Relaxed structures: amorphous SiO2/HfO2 with an oxide layer of 50% Ag and 50% C

Each slab has the added oxide between SiO2 below and HfO2 above. Learned potentials melted, quenched and relaxed it. DFT then relaxed only its middle, for up to 12 steps.

A slab (Ag4C4Hf24O106Si24), relaxed in r2SCAN:
162
Lattice="10.5 0 0 0 10.5 0 0 0 30" pbc="T T F"
O 8.595 2.858 5.478
O 10.207 0.818 5.742
O 0.786 3.398 5.654
O 5.875 2.416 5.799
O 2.65 5.409 5.816
O 3.262 2.797 5.952
O 3.583 8.041 6.026
O 1.741 9.798 6.018
Si 10.053 2.413 6.08
O 4.184 0.282 6.238
Si 7.246 3.088 6.379
Si 2.167 3.931 6.357
O 9.866 8.601 6.436
Si 4.482 1.883 6.483
O 5.073 6.066 6.59
Si 3.532 6.531 6.63
O 7.477 7.368 6.628
Si 3.209 9.513 6.614
Si 0.245 10.005 6.552
O 7.181 4.684 6.661
Si 6.567 6.095 7.165
Si 8.673 8.107 7.46
O 10.048 2.59 7.69
O 7.49 2.323 7.788
O 2.063 4.099 7.992
O 4.572 2.184 8.072
O 0.291 10.341 8.142
O 2.935 6.519 8.15
O 3.147 9.309 8.216
O 8.343 9.506 8.255
Si 8.811 2.454 8.71
O 8.938 7.068 8.729
O 6.499 6.269 8.786
Si 2.335 5.307 9.062
Si 9.527 10.202 9.152
O 9.007 1.142 9.629
Si 3.921 2.517 9.559
O 2.943 1.149 9.735
Si 3.131 10.003 9.686
O 8.843 3.716 9.761
Si 7.617 6.967 9.754
O 3.385 4.098 9.852
O 1.221 5.869 9.996
O 4.533 9.508 10.325
O 9.857 9.244 10.397
O 6.903 8.255 10.461
O 1.953 9.299 10.545
O 5.042 2.255 10.714
O 8.172 6.041 10.92
Si 8.803 4.575 11.148
Si 5.826 9.194 11.245
Si 0.598 8.991 11.411
O 6.419 0.162 11.613
Si 1.004 5.88 11.602
O 10.29 4.821 11.827
O 0.592 7.415 11.899
Si 5.414 1.388 12.038
O 7.813 3.917 12.208
O 2.421 5.46 12.307
O 5.128 4.629 12.396
O 5.352 8.505 12.638
O 0.468 9.964 12.672
Ag 2.342 0.149 12.918
O 4.197 0.879 12.967
O 6.186 2.304 13.142
Si 6.465 3.919 13.123
Si 3.821 5.23 13.137
O 2.784 8.681 13.62
Si 4.31 8.197 13.845
O 4.228 6.575 13.915
O 3.5 4.116 14.337
Ag 1.151 7.415 14.477
O 6.745 4.511 14.554
C 10.143 5.893 14.587
Ag 5.438 0.679 14.964
O 9.6 5.021 15.044
O 4.861 8.863 15.26
C 3.112 4.57 15.529
O 7.834 0.333 15.616
C 8.852 0.909 15.605
O 9.848 1.485 15.57
O 2.047 5.226 15.652
O 0.39 8.815 16.171
O 3.839 4.327 16.542
Ag 6.162 4.452 16.511
O 3.372 7.21 16.563
Si 4.218 8.558 16.794
O 0.302 6.816 17.168
C 0.164 8.12 17.167
O 7.775 5.974 17.282
O 3.258 9.716 17.365
Hf 2.449 5.934 17.849
O 5.577 8.402 17.786
O 0.844 4.412 17.895
Hf 9.51 5.249 18.116
O 8.663 3.512 18.199
O 10.356 8.702 18.306
O 8.244 0.81 18.548
O 0.482 0.948 18.561
Hf 6.386 6.543 18.591
O 5.746 0.919 18.668
O 6.075 4.393 18.714
O 4.312 6.269 18.748
Hf 1.454 2.724 18.94
Hf 1.865 9.867 18.888
O 2.171 7.653 19.012
Hf 7.01 9.784 19.043
Hf 7.145 2.549 19.094
O 2.979 4.085 19.106
O 2.893 1.309 19.166
O 7.766 7.863 19.179
O 9.752 6.159 19.83
Hf 4.482 0.782 20.235
Hf 9.609 0.976 20.194
Hf 4.507 4.599 20.232
Hf 9.562 8.114 20.233
Hf 3.81 7.593 20.377
O 3.221 9.606 20.36
O 8.441 9.79 20.527
O 0.593 2.546 20.646
O 5.412 2.675 20.597
O 5.816 6.29 20.628
O 0.514 9.618 20.604
O 5.773 9.656 20.611
O 8.208 2.348 20.651
O 3.079 5.98 21.013
O 4.623 0.875 22.333
O 9.873 0.881 22.327
O 4.619 4.379 22.331
O 9.868 4.38 22.328
O 4.622 7.879 22.334
O 9.871 7.872 22.331
O 1.899 0.874 22.529
O 7.151 0.875 22.52
O 1.897 4.375 22.533
O 7.146 4.375 22.521
O 1.899 7.869 22.532
O 7.148 7.876 22.522
Hf 0.784 2.624 22.815
Hf 6.033 2.624 22.812
Hf 0.782 6.122 22.82
Hf 6.032 6.125 22.811
Hf 0.786 9.622 22.814
Hf 6.032 9.626 22.815
Hf 3.37 0.872 23.918
Hf 8.62 0.875 23.91
Hf 3.371 4.373 23.919
Hf 8.617 4.374 23.912
Hf 3.37 7.871 23.921
Hf 8.617 7.874 23.913
O 2.221 2.623 24.345
O 4.663 2.624 24.284
O 7.47 2.625 24.338
O 9.911 2.627 24.283
O 4.666 6.125 24.287
O 7.471 6.125 24.336
O 9.912 6.124 24.292
O 2.221 9.621 24.343
O 4.664 9.627 24.29
O 7.471 9.625 24.338
O 9.912 9.628 24.281
O 2.223 6.122 24.351

A slab (Ag4C4Hf24O106Si24), relaxed in r2SCAN:
162
Lattice="10.5 0 0 0 10.5 0 0 0 29" pbc="T T F"
O 2.804 2.815 5.114
O 8.186 3.61 5.095
O 4.209 0.537 5.325
O 5.684 2.677 5.261
O 0.268 4.088 5.435
O 9.304 6.249 5.352
O 7.726 0.898 5.479
O 0.856 7.983 5.536
Si 4.201 2.12 5.687
Si 7.235 2.443 5.77
Si 9.264 4.665 5.768
O 3.549 8.567 5.845
O 8.827 8.846 5.778
O 6.186 9.282 5.757
Si 1.425 3.113 6.005
Si 9.853 7.605 6.088
Si 4.667 9.713 6.146
Si 7.643 9.903 6.171
O 0.707 1.694 6.399
Si 2.077 8.446 6.52
O 1.689 9.894 7.125
O 4.124 2.274 7.293
O 8.797 4.752 7.323
O 7.365 2.613 7.392
O 1.978 3.761 7.391
Si 0.971 0.713 7.682
O 10.065 7.369 7.714
O 4.688 10.034 7.734
O 2.145 7.383 7.753
O 7.71 10.076 7.781
Si 2.926 2.761 8.26
Si 7.881 3.848 8.31
O 10.11 0.345 8.445
O 1.993 1.491 8.69
Si 0.854 7.152 8.717
O 6.582 4.58 8.926
Si 8.701 10.302 9.034
Si 4.77 10.11 9.319
O 3.563 3.579 9.446
O 0.987 5.732 9.498
O 8.854 3.487 9.555
O 8.606 8.869 9.813
O 4.903 1.13 9.897
O 0.721 8.255 9.919
O 6.044 9.34 9.913
O 6.821 6.894 9.988
O 3.466 9.461 10.034
O 8.207 0.858 10.153
Si 6.426 5.386 10.329
Si 7.189 8.37 10.451
Si 3.814 4.071 10.943
O 4.921 5.247 10.88
Si 8.857 3.908 11.128
Si 1.094 5.377 11.095
O 7.526 4.809 11.386
Si 4.953 1.398 11.51
O 2.368 4.487 11.502
O 10.213 4.668 11.522
Si 0.775 8.202 11.547
Si 8.03 1.191 11.734
Si 3.377 9.431 11.664
O 4.391 2.866 11.839
O 1.306 6.731 11.942
O 6.457 1.279 12.046
O 8.774 2.586 12.039
O 4.244 8.083 12.051
O 7.309 8.452 12.066
O 1.817 9.32 12.076
O 4.026 0.292 12.243
O 9.909 8.362 12.358
O 8.722 0.106 12.706
Si 8.554 9.005 12.95
C 4.38 7.752 13.37
O 4.988 6.706 13.617
O 3.86 8.58 14.175
Ag 6.886 6.023 14.393
O 8.376 8.635 14.498
O 6.899 2.313 14.708
O 6.74 0.138 14.987
C 6.223 1.297 15.135
O 8.591 4.855 15.056
Ag 0.015 10.381 15.116
Ag 2.125 8.325 15.302
Ag 9.852 6.493 15.431
O 2.68 5.314 15.522
O 5.101 1.461 15.709
C 3.815 5.112 15.689
O 4.945 4.903 15.847
O 9.722 1.857 15.984
Hf 8.233 3.233 15.971
O 0.254 8.287 16.203
Hf 7.479 9.148 16.255
O 5.938 8.051 16.463
O 6.655 2.991 17.354
O 8.432 7.692 17.539
O 3.403 7.435 17.598
O 6.288 10.395 17.627
O 3.653 3.16 17.659
O 8.805 10.32 17.714
O 3.686 0.017 17.797
Hf 5.016 1.732 17.801
O 0.849 10.463 17.769
O 9.085 3.446 17.89
Hf 4.819 8.818 17.931
Hf 10.088 1.575 17.968
Hf 10.274 8.727 18.076
O 0.509 6.606 18.517
O 1.249 1.946 19.116
C 0.075 5.539 19.103
Hf 7.528 3.376 19.177
O 0.821 4.542 19.178
O 6.851 5.246 19.238
Hf 2.302 0.088 19.258
Hf 2.662 3.443 19.296
Hf 2.562 7.109 19.306
Hf 7.639 7.051 19.289
O 6.357 8.571 19.364
Hf 7.489 10.442 19.351
O 6.351 1.684 19.483
O 1.288 8.757 19.474
O 9.4 5.545 19.649
O 8.926 1.576 19.707
O 3.728 1.713 19.803
O 3.465 5.292 19.777
O 3.774 8.73 19.807
O 8.968 8.741 19.831
O 2.57 3.479 21.439
O 7.821 3.487 21.442
O 2.575 6.985 21.438
O 7.823 6.983 21.443
O 2.573 10.49 21.442
O 7.824 10.484 21.442
O 5.099 3.482 21.636
O 10.348 3.485 21.638
O 5.101 6.985 21.639
O 10.351 6.983 21.632
O 5.103 10.484 21.633
O 10.35 10.483 21.64
Hf 3.984 1.732 21.926
Hf 9.236 1.733 21.926
Hf 3.988 5.233 21.922
Hf 9.235 5.234 21.926
Hf 3.989 8.735 21.924
Hf 9.237 8.733 21.926
Hf 1.322 3.482 23.025
Hf 6.569 3.482 23.026
Hf 1.323 6.982 23.021
Hf 6.573 6.983 23.029
Hf 1.323 10.483 23.027
Hf 6.572 10.483 23.026
O 2.615 1.735 23.401
O 7.864 1.736 23.397
O 2.617 5.232 23.392
O 7.866 5.235 23.401
O 2.617 8.735 23.393
O 7.867 8.733 23.399
O 0.174 1.734 23.453
O 5.423 1.733 23.452
O 0.176 5.236 23.451
O 5.425 5.233 23.451
O 0.176 8.731 23.452
O 5.425 8.737 23.454

A slab (Ag4C4Hf24O106Si24), relaxed in r2SCAN:
162
Lattice="10.5 0 0 0 10.5 0 0 0 29" pbc="T T F"
O 7.322 1.73 5.046
O 6.641 9.567 5.126
O 9.236 10.458 5.155
O 7.495 7.1 5.312
O 0.609 8.67 5.271
O 7.77 4.581 5.364
O 1.306 0.767 5.515
Si 7.697 0.242 5.598
O 10.034 6.24 5.577
O 4.83 7.526 5.714
O 2.22 6.694 5.771
Si 0.179 10.134 5.809
Si 6.352 8.117 5.858
O 3.028 2.708 5.985
Si 7.357 3.101 5.953
Si 8.454 5.959 5.954
O 4.219 4.967 6.074
Si 0.727 7.261 6.072
Si 3.73 6.478 6.338
O 5.844 3.1 6.57
Si 1.938 1.7 6.687
Si 4.263 3.494 6.741
O 8.655 2.882 6.881
O 7.672 0.173 7.233
O 6.643 8.289 7.441
O 0.143 10.117 7.44
O 0.671 2.4 7.488
O 8.443 6.073 7.587
O 0.541 7.594 7.672
O 2.887 0.908 7.773
O 3.634 6.554 7.936
Si 9.725 2.888 8.069
Si 7.491 9.409 8.241
O 3.903 3.24 8.333
Si 0.024 8.908 8.52
O 10.012 4.357 8.703
O 8.911 8.783 8.691
Si 3.624 1.75 8.939
Si 9.067 5.628 9.017
O 4.991 1.034 9.336
O 9.062 2.023 9.312
Si 3.64 6.464 9.525
O 6.776 9.699 9.621
O 0.669 9.476 9.881
O 7.833 5.136 9.953
O 2.404 5.506 10.029
O 9.94 6.666 9.959
O 4.967 5.733 10.137
O 2.679 1.793 10.22
O 3.63 7.96 10.17
Si 5.871 0.236 10.414
Si 8.469 1.784 10.815
O 6.88 1.369 11.048
O 9.227 0.415 11.307
Si 0.068 9.96 11.328
Si 7.922 4.779 11.536
O 5.02 9.896 11.482
O 8.504 3.227 11.631
Si 2.14 5.01 11.562
Si 10.153 6.822 11.592
Si 2.048 1.909 11.673
Si 4.107 8.517 11.661
O 1.56 3.473 11.76
Si 5.057 5.748 11.766
O 1.099 0.62 11.931
O 10.199 8.452 11.974
O 1.012 6.065 12.098
O 6.414 4.92 12.18
O 8.912 5.912 12.207
O 5.08 7.3 12.248
O 3.625 5.074 12.302
O 2.828 8.845 12.505
O 3.353 1.772 12.733
Ag 6.302 1.359 13.515
C 3.308 2.192 13.974
Ag 2.291 8.881 14.437
O 2.203 2.507 14.504
O 9.764 10.241 14.509
O 4.372 2.326 14.644
O 8.175 3.188 14.62
O 6.706 9.979 14.603
C 9.541 9.13 14.781
O 9.333 8.02 15.041
C 7.774 3.989 15.356
C 6.604 10.068 15.839
Ag 3.193 6.806 15.867
O 7.36 4.803 16.077
Hf 3.096 3.519 16.222
O 1.598 4.787 16.154
O 4.533 4.862 16.291
O 1.66 8.756 16.341
O 6.478 0.741 16.418
O 6.652 9.004 16.591
Ag 0.715 1.185 17.548
O 4.452 2.894 17.877
O 1.993 3.007 17.852
O 9.78 3.351 17.882
O 9.939 6.59 17.948
O 10.02 9.869 17.902
Hf 0.778 4.788 17.982
Hf 5.637 4.887 18.015
O 4.566 6.78 18.045
Hf 0.817 8.243 17.963
O 1.942 6.516 18.082
Hf 5.943 1.463 18.264
O 4.894 10.094 18.253
Hf 5.973 8.232 18.366
O 6.943 3.364 18.512
O 7.048 6.299 18.48
O 7.681 1.03 19.107
O 2.332 8.583 19.341
O 7.65 8.583 19.405
Hf 8.762 2.957 19.453
Hf 8.758 6.715 19.528
O 2.381 1.164 19.591
Hf 3.182 2.969 19.614
Hf 3.232 6.588 19.587
Hf 9.045 10.105 19.573
O 2.125 4.728 19.666
Hf 3.545 10.112 19.742
O 4.686 4.843 19.841
O 4.885 1.445 20.034
O 9.535 4.85 20.008
O 10.119 8.276 20.006
O 9.987 1.391 20.053
O 4.791 8.274 20.076
O 1.355 3.085 21.63
O 6.603 3.09 21.623
O 1.357 6.591 21.628
O 6.604 6.586 21.621
O 1.356 10.087 21.633
O 6.605 10.087 21.622
O 4.074 3.088 21.814
O 9.329 3.089 21.822
O 4.079 6.588 21.822
O 9.327 6.591 21.817
O 4.077 10.091 21.815
O 9.33 10.088 21.823
Hf 5.194 1.34 22.102
Hf 10.446 1.339 22.114
Hf 5.191 4.838 22.104
Hf 10.442 4.841 22.108
Hf 5.194 8.34 22.102
Hf 10.446 8.338 22.113
Hf 2.608 3.087 23.212
Hf 7.855 3.088 23.209
Hf 2.608 6.588 23.213
Hf 7.855 6.588 23.207
Hf 2.612 10.088 23.214
Hf 7.858 10.087 23.209
O 1.313 1.339 23.59
O 3.757 1.338 23.631
O 6.562 1.341 23.576
O 9.002 1.338 23.635
O 1.31 4.842 23.581
O 3.752 4.834 23.633
O 6.557 4.839 23.579
O 9 4.841 23.632
O 1.316 8.337 23.588
O 3.758 8.341 23.632
O 6.562 8.339 23.577
O 9.004 8.336 23.636

A slab (Ag4C4Hf24O106Si24), relaxed in r2SCAN:
162
Lattice="10.5 0 0 0 10.5 0 0 0 29" pbc="T T F"
O 2.17 0.05 5.102
O 4.675 0.869 5.127
O 9.89 1.242 5.061
O 7.197 1.579 5.304
O 4.207 8.718 5.463
O 5.341 3.475 5.582
Si 3.661 10.243 5.731
Si 0.76 0.581 5.754
Si 5.706 1.906 5.847
O 4.379 6.017 5.841
O 2.787 3.875 5.943
Si 8.631 1.666 6.054
Si 4.265 4.461 6.296
Si 4.683 7.5 6.454
O 0.191 9.733 6.461
O 8.65 3.185 6.643
O 0.354 4.46 6.612
O 1.183 1.843 6.679
O 6.298 7.531 6.715
Si 1.56 3.396 6.891
O 8.454 5.859 7.018
Si 9.352 4.511 7.247
O 8.646 0.603 7.296
O 3.704 10.429 7.357
O 5.608 1.663 7.464
Si 7.62 7.162 7.602
O 8.622 8.437 7.599
Si 9.533 9.768 7.603
O 3.813 7.754 7.809
O 4.452 4.374 7.92
Si 4.726 0.668 8.387
O 2.054 3.38 8.436
O 9.582 4.357 8.843
Si 3.222 4.342 8.989
O 2.562 5.81 8.965
O 10.362 9.922 8.992
O 7.122 6.845 9.152
Si 3.328 7.197 9.238
O 5.751 10.194 9.173
O 3.851 1.438 9.504
O 10.335 6.641 10.017
O 4.646 7.034 10.139
O 2.201 7.996 10.091
Si 9.986 5.06 10.193
O 3.756 4.095 10.467
Si 6.22 7.142 10.495
Si 0.282 10.274 10.521
O 1.786 0.374 10.716
Si 5.946 10.096 10.799
Si 3.304 0.878 10.939
O 0.794 4.372 10.895
Si 0.878 7.513 10.929
O 9.66 0.784 11.054
O 6.544 8.627 11.062
O 8.781 4.788 11.231
O 6.996 0.699 11.357
O 0.199 8.893 11.386
O 4.426 10.276 11.4
O 6.42 6.179 11.77
O 3.393 2.077 12.029
Si 3.715 3.658 12.012
Si 8.441 0.939 12.103
O 1.187 6.577 12.249
Si 1.093 4.943 12.394
O 8.561 2.479 12.601
O 5.114 4.095 12.649
Si 8.836 4.054 12.676
O 2.523 4.383 12.875
Si 6.14 5.273 13.087
O 10.316 4.465 13.311
O 8.577 10.429 13.337
O 7.592 4.65 13.507
O 0.797 1.257 13.598
O 5.659 5.968 14.46
O 3.517 0.794 14.675
C 4.403 1.537 14.717
C 1.009 1.65 14.665
O 5.247 2.34 14.684
O 6.073 10.265 14.797
Hf 8.155 10.3 15.237
Ag 9.961 6.964 15.316
C 5.773 9.106 15.268
O 6.809 8.311 15.392
Ag 3.655 6.456 15.527
O 4.607 8.774 15.615
O 1.234 2.065 15.728
Ag 7.402 3.133 15.706
O 8.954 1.506 15.801
O 9.371 9.03 16.028
O 8.601 5.288 16.073
Hf 6.801 6.236 16.263
O 4.079 2.219 17.161
O 6.248 4.529 17.239
O 2.832 7.373 17.306
Ag 4.059 4.62 17.591
O 5.812 10.142 17.586
O 0.421 0.035 17.743
Hf 9.746 1.8 17.693
O 0.331 3.671 17.704
O 8.099 7.089 17.712
O 5.596 7.177 17.674
O 3.188 0.242 17.801
O 0.103 7.006 17.77
C 3.394 1.531 17.895
Hf 4.287 8.796 17.873
Hf 9.349 5.246 18.045
O 8.404 0.308 18.146
Hf 9.39 8.843 18.106
O 8.371 3.193 18.263
O 2.684 2.008 18.916
O 2.578 5.233 19.013
Hf 1.702 7.055 18.986
Hf 6.63 3.778 19.194
Hf 6.712 10.488 19.246
Hf 1.568 0.003 19.332
O 2.707 8.816 19.3
Hf 1.415 3.698 19.386
Hf 6.748 7.066 19.371
O 7.932 5.36 19.478
O 7.885 8.784 19.501
O 5.949 1.883 19.64
O 0.242 1.819 19.672
O 0.154 5.307 19.72
O 5.451 5.363 19.745
O 5.347 8.81 19.702
O 0.222 8.863 19.676
O 3.663 0.097 21.325
O 8.913 0.094 21.319
O 3.672 3.59 21.324
O 8.923 3.584 21.32
O 3.665 7.099 21.328
O 8.917 7.094 21.321
O 0.941 0.095 21.519
O 6.191 0.093 21.52
O 0.95 3.591 21.512
O 6.2 3.592 21.512
O 0.943 7.094 21.519
O 6.192 7.095 21.522
Hf 5.079 1.844 21.807
Hf 10.329 1.843 21.804
Hf 5.083 5.341 21.809
Hf 10.334 5.339 21.803
Hf 5.076 8.845 21.813
Hf 10.328 8.845 21.805
Hf 2.412 0.095 22.909
Hf 7.664 0.092 22.905
Hf 2.416 3.592 22.907
Hf 7.667 3.589 22.903
Hf 2.414 7.094 22.91
Hf 7.667 7.092 22.906
O 1.264 1.847 23.334
O 3.707 1.844 23.282
O 6.517 1.845 23.333
O 8.957 1.839 23.278
O 1.27 5.341 23.332
O 3.711 5.343 23.277
O 6.522 5.34 23.333
O 8.961 5.338 23.271
O 1.265 8.844 23.332
O 3.705 8.849 23.285
O 6.517 8.843 23.335
O 8.957 8.844 23.276

A slab (Ag4C4Hf24O106Si24), relaxed in r2SCAN:
162
Lattice="10.5 0 0 0 10.5 0 0 0 30" pbc="T T F"
O 2.688 8.373 5.491
O 5.634 8.903 5.531
O 8.114 7.74 5.588
O 8.917 5.226 5.823
O 0.233 7.231 5.812
O 9.83 2.774 6.036
O 7.098 3.295 6.239
O 2.514 5.866 6.161
Si 4.132 8.754 6.193
O 1.936 1.716 6.311
Si 9.237 6.753 6.251
Si 1.753 7.309 6.338
Si 7.04 8.724 6.335
O 4.581 2.198 6.501
Si 8.638 3.799 6.536
O 4.945 4.82 6.481
O 7.721 10.191 6.554
O 3.812 10.216 6.801
O 10.269 0.332 6.907
Si 0.407 1.832 6.863
Si 5.612 3.394 6.905
Si 3.354 1.25 7.012
Si 3.883 5.871 7.056
O 4.424 7.41 7.081
Si 8.854 0.055 7.667
O 9.16 6.843 7.874
O 6.888 8.104 7.857
O 1.863 7.658 7.958
O 8.757 3.938 8.163
O 0.353 2.418 8.401
O 8.46 1.379 8.517
O 5.71 3.415 8.509
O 3.043 1.366 8.581
O 3.432 5.638 8.611
Si 8.254 7.881 8.728
O 9.001 9.326 8.711
Si 9.342 2.672 8.995
Si 2.546 6.866 9.236
O 3.495 7.877 10.036
Si 5.494 3.437 10.139
O 1.306 6.299 10.089
Si 3.322 1.275 10.162
O 7.936 7.347 10.182
O 4.146 2.615 10.518
O 9.445 2.925 10.544
O 4.101 10.406 10.528
O 5.407 4.964 10.742
O 1.946 1.22 11.013
O 6.664 2.716 11.055
Si 4.206 8.895 11.063
O 5.782 8.578 11.169
Si 7.192 7.886 11.512
Si 0.7 6.391 11.58
O 10.282 5.087 11.848
O 10.412 7.785 11.79
Si 9.815 3.556 11.974
O 10.427 10.436 12.142
O 8.148 8.971 12.233
Si 1.018 1.106 12.307
Si 5.689 5.483 12.276
O 6.928 6.535 12.361
O 3.461 8.619 12.493
O 0.432 2.576 12.632
O 1.948 6.357 12.572
Si 9.739 9.016 12.621
Si 6.97 2.932 12.664
O 8.493 3.454 12.871
O 4.449 6.22 12.958
O 6.032 4.173 13.147
Si 3.174 7.169 13.214
O 4.041 1.154 13.381
O 1.848 0.743 13.733
O 6.716 1.7 13.666
C 3.08 1.06 14.148
O 9.885 8.869 14.199
O 0.25 5.624 14.751
O 2.822 7.359 14.754
C 9.678 5.882 15.115
Hf 5.588 1.354 15.235
Ag 1.222 9.419 15.339
O 3.236 1.211 15.425
Ag 8.171 8.934 15.414
O 8.608 6.134 15.487
O 5.235 9.745 15.452
O 5.037 3.335 15.637
C 5.242 4.497 16.13
O 4.285 5.331 16.168
Ag 2.386 3.061 16.304
C 5.304 8.811 16.319
O 6.388 4.858 16.598
Hf 2.744 6.681 16.64
O 6.79 1.311 16.696
O 6.505 8.384 16.685
O 4.31 8.25 16.851
O 1.702 4.967 17.13
O 1.478 8.182 17.158
O 5.802 3.098 18.478
O 8.322 3.241 18.569
Hf 6.979 4.734 18.551
O 7.924 6.634 18.62
O 8.393 10.125 18.609
O 5.801 10.214 18.617
Hf 6.926 1.376 18.739
O 2.855 6.673 18.729
Hf 6.955 8.607 18.757
O 3.166 2.923 18.945
Hf 1.747 4.346 19.056
Hf 1.673 8.641 19.081
O 0.595 2.77 19.375
O 0.886 10.393 19.523
O 10.486 8.044 19.823
O 5.446 5.138 19.864
O 0.036 5.181 19.942
O 5.547 7.864 19.866
Ag 4.175 10.346 20.1
Hf 4.625 3.252 20.151
Hf 9.451 3.261 20.2
Hf 9.152 6.591 20.234
Hf 9.56 10.059 20.195
Hf 4.11 6.669 20.281
O 5.713 1.627 20.464
O 8.532 1.385 20.573
O 2.929 4.861 20.733
O 8.045 4.855 20.684
O 2.838 8.343 20.731
O 8.13 8.459 20.673
O 4.062 3.149 22.357
O 9.313 3.141 22.359
O 4.068 6.641 22.357
O 9.316 6.644 22.356
O 4.066 10.139 22.36
O 9.316 10.141 22.359
O 1.543 6.644 22.549
O 1.537 3.142 22.554
O 6.787 3.143 22.553
O 6.792 6.644 22.556
O 1.54 10.143 22.554
O 6.79 10.142 22.55
Hf 2.653 1.393 22.843
Hf 7.904 1.393 22.843
Hf 2.655 4.893 22.841
Hf 7.904 4.893 22.842
Hf 2.659 8.394 22.843
Hf 7.908 8.393 22.844
Hf 0.067 3.141 23.943
Hf 5.316 3.143 23.94
Hf 0.074 6.642 23.938
Hf 5.321 6.642 23.943
Hf 0.071 10.14 23.942
Hf 5.324 10.141 23.941
O 4.027 1.398 24.312
O 9.276 1.393 24.316
O 4.024 4.896 24.317
O 9.277 4.896 24.313
O 4.032 8.392 24.317
O 9.283 8.394 24.316
O 1.216 1.391 24.37
O 6.467 1.391 24.366
O 1.217 4.893 24.364
O 6.466 4.891 24.367
O 1.223 8.391 24.366
O 6.473 8.394 24.368

A slab (Ag4C4Hf24O106Si24), relaxed in r2SCAN:
162
Lattice="10.5 0 0 0 10.5 0 0 0 30" pbc="T T F"
O 8.064 9.692 5.461
O 6.904 7.275 5.703
O 8.141 2.042 5.903
O 1.685 6.778 5.972
O 9.667 7.594 5.977
O 1.143 9.414 5.966
O 4.306 6.373 6.099
Si 8.178 8.204 6.167
O 1.596 1.596 6.28
O 2.412 4.269 6.34
Si 8.206 0.493 6.456
Si 0.683 7.931 6.5
Si 2.838 5.842 6.626
O 10.346 3.455 6.655
Si 0.858 0.258 6.848
Si 5.647 7.048 6.755
Si 1.409 3.101 6.913
O 9.749 0.4 6.97
Si 8.802 3.103 6.979
O 8.108 4.556 7.154
O 5.395 8.51 7.484
O 6.993 0.261 7.551
O 7.948 8.412 7.787
O 6.148 6.028 7.903
O 0.767 7.976 8.131
O 2.857 6.079 8.22
Si 6.639 9.309 8.22
O 8.52 2.298 8.376
O 1.36 10.481 8.371
O 1.627 2.932 8.5
Si 7.375 5.182 8.472
Si 0.899 9.18 9.222
O 6.852 3.969 9.405
O 8.316 6.014 9.498
Si 7.523 2.542 9.617
O 6.366 1.42 9.843
Si 3.067 5.855 9.795
O 6.085 9.295 9.841
Si 2.082 3.108 10.034
O 3.21 4.279 10.102
O 4.537 6.576 10.112
O 2.313 9.006 10.11
O 10.234 9.268 10.274
O 1.744 6.336 10.562
O 2.792 1.798 10.67
Si 6.661 0.154 10.802
O 0.737 3.384 10.907
Si 5.411 7.692 10.857
O 8.188 10.365 10.852
O 8.374 2.648 10.957
Si 8.308 6.301 11.116
O 6.898 7.257 11.288
O 9.773 6.846 11.492
O 10.44 0.984 11.62
Si 9.634 10.077 11.586
Si 2.744 8.963 11.675
O 4.358 8.475 11.759
O 7.959 5.014 12.046
Si 0.88 6.619 11.956
O 5.999 0.345 12.232
Si 0.314 2.449 12.191
Si 2.91 1.491 12.271
Si 8.188 3.443 12.353
O 1.671 8.016 12.431
O 2.838 10.389 12.427
O 4.275 2.17 12.809
O 0.994 5.473 13.025
O 9.457 9.364 12.95
O 1.68 2.215 13.052
O 6.859 2.819 13.055
O 9.602 3.102 13.066
Si 5.74 1.655 13.192
O 5.611 1.184 14.728
Ag 10.051 8.658 14.823
Ag 0.722 6.144 14.999
O 7.747 1.014 15.263
C 6.579 0.846 15.596
O 8.318 4.454 15.553
O 4.157 9.18 15.842
O 1.028 1.295 15.911
C 7.294 4.213 16.026
Ag 2.152 8.53 16.003
C 0.996 2.429 16.148
O 0.952 3.578 16.361
O 6.241 3.945 16.463
O 0.354 7.515 16.569
O 6.203 0.378 16.717
Ag 8.895 10.418 16.742
O 5.58 7.747 16.78
C 4.742 8.709 16.845
O 4.559 9.206 18.091
O 9.821 9.417 18.376
O 4.747 2.218 18.526
O 9.985 2.15 18.502
O 9.965 5.537 18.47
O 4.738 5.592 18.544
O 1.942 5.653 18.532
O 1.953 2.132 18.599
O 7.227 2.196 18.592
O 7.227 5.644 18.567
Hf 0.625 7.317 18.596
O 1.837 9.194 18.578
O 7.062 9.148 18.688
Hf 5.978 0.507 18.809
Hf 5.987 7.285 18.83
Hf 0.663 3.904 18.922
Hf 0.64 0.444 18.985
Hf 5.883 3.906 18.958
Hf 3.357 2.142 20.04
Hf 3.309 5.681 20.03
Hf 8.617 5.666 20.044
Hf 3.225 9.123 20.041
O 4.448 0.298 20.14
Hf 8.593 2.175 20.077
O 9.711 7.471 20.071
Hf 8.54 9.184 20.055
O 4.473 7.497 20.162
O 9.733 0.423 20.415
O 4.454 3.903 20.379
O 9.742 3.899 20.361
O 1.952 0.401 20.546
O 7.195 0.463 20.501
O 1.947 3.928 20.501
O 7.204 3.923 20.526
O 1.943 7.399 20.465
O 7.233 7.368 20.527
O 3.1 2.166 22.184
O 8.356 2.163 22.192
O 3.105 5.662 22.184
O 8.356 5.656 22.189
O 3.1 9.159 22.183
O 8.35 9.165 22.191
O 0.576 2.166 22.388
O 5.826 2.162 22.377
O 0.577 5.665 22.381
O 5.828 5.662 22.385
O 0.57 9.162 22.375
O 5.824 9.165 22.386
Hf 1.686 0.412 22.664
Hf 6.941 0.414 22.675
Hf 1.691 3.916 22.669
Hf 6.943 3.911 22.672
Hf 1.69 7.416 22.665
Hf 6.939 7.413 22.672
Hf 4.353 2.161 23.768
Hf 9.604 2.163 23.779
Hf 4.353 5.661 23.771
Hf 9.606 5.662 23.773
Hf 4.35 9.162 23.77
Hf 9.604 9.161 23.772
O 3.053 0.412 24.136
O 3.055 3.917 24.146
O 8.307 3.912 24.15
O 3.057 7.414 24.14
O 8.309 7.412 24.142
O 0.248 0.408 24.192
O 5.495 0.416 24.196
O 8.307 0.416 24.151
O 0.25 3.917 24.197
O 5.497 3.908 24.191
O 0.251 7.415 24.193
O 5.498 7.411 24.196
